Relaxed surfaces of ZnMg2O3 (Immm)

Miller indices refer to the conventional cell with roughly a = 3.0 Å, b = 8.9 Å, c = 4.2 Å. A slab's termination, or an adsorbate's site, needn't be the most stable one. Unless it was free, the lattice is the bulk crystal's, which may come from another functional.

A (130) slab (10 Mg, 15 O and 5 Zn atoms), relaxed in r2SCAN+rVV10:
30
Lattice="4.213 0 0 -2.1065 6.3266 0 0 0 22.805" pbc="T T F"
O 0 2.108 7.124
O 2.107 0.018 7.167
Mg 2.107 2.129 7.2
Zn 0 4.225 7.215
O 2.107 4.217 7.179
Mg 2.107 6.315 7.193
Mg 2.107 0.009 9.288
Zn 0 2.11 9.277
O 2.107 2.108 9.291
O 0 4.248 9.327
Mg 2.107 4.214 9.29
O 2.107 6.307 9.264
Zn 0 0 11.403
O 2.107 0 11.403
O 0 2.132 11.425
Mg 2.107 2.101 11.394
Mg 0 4.225 11.411
O 2.107 4.194 11.38
O 0 0.019 13.541
Mg 0 2.113 13.515
O 2.107 2.079 13.478
O 0 4.219 13.514
Zn 2.107 4.217 13.528
Mg 0 6.317 13.517
Mg 0 0.011 15.612
O 0 2.11 15.626
Zn 2.107 2.102 15.591
Mg 0 4.198 15.605
O 0 6.309 15.638
O 2.107 4.219 15.681

A (001) slab (10 Mg, 15 O and 5 Zn atoms), relaxed in r2SCAN+rVV10:
30
Lattice="2.9845 0 0 0 8.9409 0 0 0 22.746" pbc="T T F"
O 0 0 7.115
O 0 2.97 7.148
O 0 5.971 7.148
Mg 1.492 1.49 7.192
Zn 1.492 4.47 7.163
Mg 1.492 7.451 7.192
Zn 0 0 9.243
O 1.492 1.527 9.265
Mg 0 2.997 9.272
O 1.492 4.47 9.284
Mg 0 5.944 9.272
O 1.492 7.414 9.265
O 0 0 11.373
Mg 1.492 1.476 11.373
O 0 2.938 11.373
Zn 1.492 4.47 11.373
O 0 6.002 11.373
Mg 1.492 7.465 11.373
Zn 0 0 13.503
O 1.492 1.527 13.481
Mg 0 2.997 13.474
O 1.492 4.47 13.462
Mg 0 5.944 13.474
O 1.492 7.414 13.481
O 0 0 15.631
Mg 1.492 1.49 15.554
O 0 2.97 15.598
Zn 1.492 4.47 15.583
O 0 5.971 15.598
Mg 1.492 7.451 15.554

A (130) slab (16 Mg, 24 O and 8 Zn atoms), relaxed in r2SCAN+rVV10 with the first 12 atoms held:
48
Lattice="4.213 0 0 -2.1065 6.3266 0 0 0 29.1316" pbc="T T F"
O 0 0.022 13.536
Mg 0 2.112 13.517
O 2.107 2.081 13.487
O 0 4.215 13.511
Zn 2.107 4.215 13.511
Mg 0 6.318 13.506
Mg 0 0 15.626
O 0 2.103 15.62
Zn 2.107 2.103 15.62
Mg 0 4.206 15.614
O 2.107 4.237 15.645
O 0 6.296 15.595
O 0 2.11 7.127
O 2.107 0.019 7.169
Mg 2.107 2.13 7.202
Zn 0 4.226 7.215
O 2.107 4.218 7.18
Mg 2.107 6.316 7.195
Mg 2.107 0.01 9.288
Zn 0 2.111 9.278
O 2.107 2.108 9.293
O 0 4.248 9.328
Mg 2.107 4.214 9.291
O 2.107 6.307 9.266
Zn 0 0.001 11.403
O 2.107 0 11.402
O 0 2.132 11.424
Mg 2.107 2.101 11.396
Mg 0 4.224 11.411
O 2.107 4.194 11.379
Mg 0 2.093 17.721
O 0 4.185 17.707
Mg 2.107 4.217 17.736
Zn 0 6.317 17.728
O 2.107 6.318 17.73
O 2.107 2.124 17.752
O 0 2.07 19.804
Mg 2.107 2.104 19.841
O 2.107 4.209 19.839
Mg 2.107 6.308 19.843
O 2.107 0.011 19.866
Zn 0 4.207 19.853
Mg 2.107 0.001 21.937
Zn 0 2.092 21.916
Mg 2.107 4.188 21.93
O 2.107 2.1 21.952
O 0 4.208 22.004
O 2.107 6.299 21.963

A (001) slab (16 Mg, 24 O and 8 Zn atoms), relaxed in r2SCAN+rVV10 with the first 12 atoms held:
48
Lattice="2.9845 0 0 0 8.9409 0 0 0 29.0656" pbc="T T F"
Zn 0 0 13.48
O 1.492 1.525 13.48
Mg 0 2.989 13.48
O 1.492 4.47 13.48
Mg 0 5.952 13.48
O 1.492 7.416 13.48
O 0 0 15.586
Mg 1.492 1.482 15.586
O 0 2.945 15.586
Zn 1.492 4.47 15.586
O 0 5.996 15.586
Mg 1.492 7.459 15.586
O 0 0 7.114
O 0 2.969 7.147
O 0 5.971 7.147
Mg 1.492 1.491 7.191
Zn 1.492 4.47 7.163
Mg 1.492 7.45 7.191
Zn 0 0 9.241
O 1.492 1.529 9.266
Mg 0 2.997 9.272
O 1.492 4.47 9.282
Mg 0 5.943 9.272
O 1.492 7.412 9.266
O 0 0 11.364
Mg 1.492 1.479 11.372
O 0 2.943 11.375
Zn 1.492 4.47 11.378
O 0 5.998 11.375
Mg 1.492 7.462 11.372
Zn 0 0 17.687
O 1.492 1.528 17.69
Mg 0 2.991 17.693
O 1.492 4.47 17.701
Mg 0 5.95 17.693
O 1.492 7.413 17.69
O 0 0 19.784
Mg 1.492 1.473 19.794
O 0 2.941 19.8
Zn 1.492 4.47 19.825
O 0 5.999 19.8
Mg 1.492 7.468 19.794
Zn 0 0 21.903
O 1.492 1.501 21.919
Mg 0 2.98 21.874
Mg 0 5.961 21.874
O 1.492 7.44 21.919
O 1.492 4.47 21.951
